Relaxed point defects in WNi3Pd3Mo2 (Pbcm)

Each is one defect in a periodic cell, named by the atoms that it adds and removes. Nearby atoms may have rearranged, and its site needn't be the most stable one. Unless it was free, the lattice is the bulk crystal's, which may come from another functional.

One Ni vacancy (Mo16Ni23Pd24W8), relaxed in r2SCAN:
71
Lattice="8.011 -4.6569 0 8.011 4.6569 0 0 0 13.0409" pbc="T T T"
Pd 4.754 -2.005 1.091
Mo 9.836 -2.038 1.077
Ni 7.442 -1.91 1.096
Pd 3.26 0.336 1.094
Mo 6.164 0.328 1.076
Pd 11.293 0.325 1.089
Mo 14.298 0.331 1.069
Ni 8.607 0.401 1.096
Mo 9.876 2.645 1.078
Pd 4.756 2.671 1.09
Ni 7.458 2.75 1.092
Pd 11.276 -2.653 3.249
W 1.842 -0.31 3.244
Pd 12.776 -0.319 3.247
W 6.166 -2.651 3.252
Ni 8.595 -2.728 3.266
Ni 7.436 -0.398 3.259
Pd 4.749 -0.323 3.255
W 9.879 -0.317 3.251
Ni 8.598 1.933 3.25
W 6.159 2.017 3.255
Pd 11.283 2.005 3.256
Ni 7.445 4.256 3.26
Ni 8.589 -4.24 5.433
Pd 4.737 -1.987 5.427
Mo 9.867 -2.002 5.441
Ni 7.425 -1.916 5.429
Pd 3.264 0.338 5.419
Mo 6.154 0.325 5.444
Pd 11.283 0.342 5.421
Mo 14.164 0.326 5.446
Ni 8.597 0.41 5.417
Pd 4.735 2.669 5.421
Ni 7.426 2.735 5.428
Mo 9.864 2.662 5.431
Mo 6.149 -2.651 7.595
Ni 8.591 -2.733 7.616
Pd 11.276 -2.674 7.612
Ni 7.423 -0.405 7.617
Mo 1.85 -0.327 7.597
Pd 4.731 -0.34 7.614
Mo 9.864 -0.321 7.594
Pd 12.742 -0.344 7.609
Ni 8.591 1.918 7.616
Mo 6.148 2.003 7.595
Pd 11.274 1.989 7.611
Ni 7.421 4.247 7.615
Ni 8.586 -4.256 9.769
Pd 4.739 -2.005 9.783
W 9.868 -2.013 9.785
Ni 7.421 -1.932 9.774
Pd 3.255 0.32 9.796
W 6.149 0.313 9.782
Pd 11.275 0.324 9.786
W 14.157 0.315 9.773
Ni 8.595 0.394 9.785
Pd 4.735 2.651 9.786
Ni 7.422 2.718 9.773
W 9.865 2.653 9.796
Ni 8.59 -2.74 11.933
Ni 7.432 -0.413 11.945
Ni 7.433 4.234 11.926
Mo 6.166 -2.661 11.974
Pd 11.277 -2.672 11.962
Mo 1.822 -0.321 11.995
Pd 4.741 -0.342 11.957
Mo 9.872 -0.329 11.973
Pd 12.766 -0.337 11.958
Ni 8.594 1.914 11.952
Mo 6.157 2.004 11.968
Pd 11.284 1.989 11.954
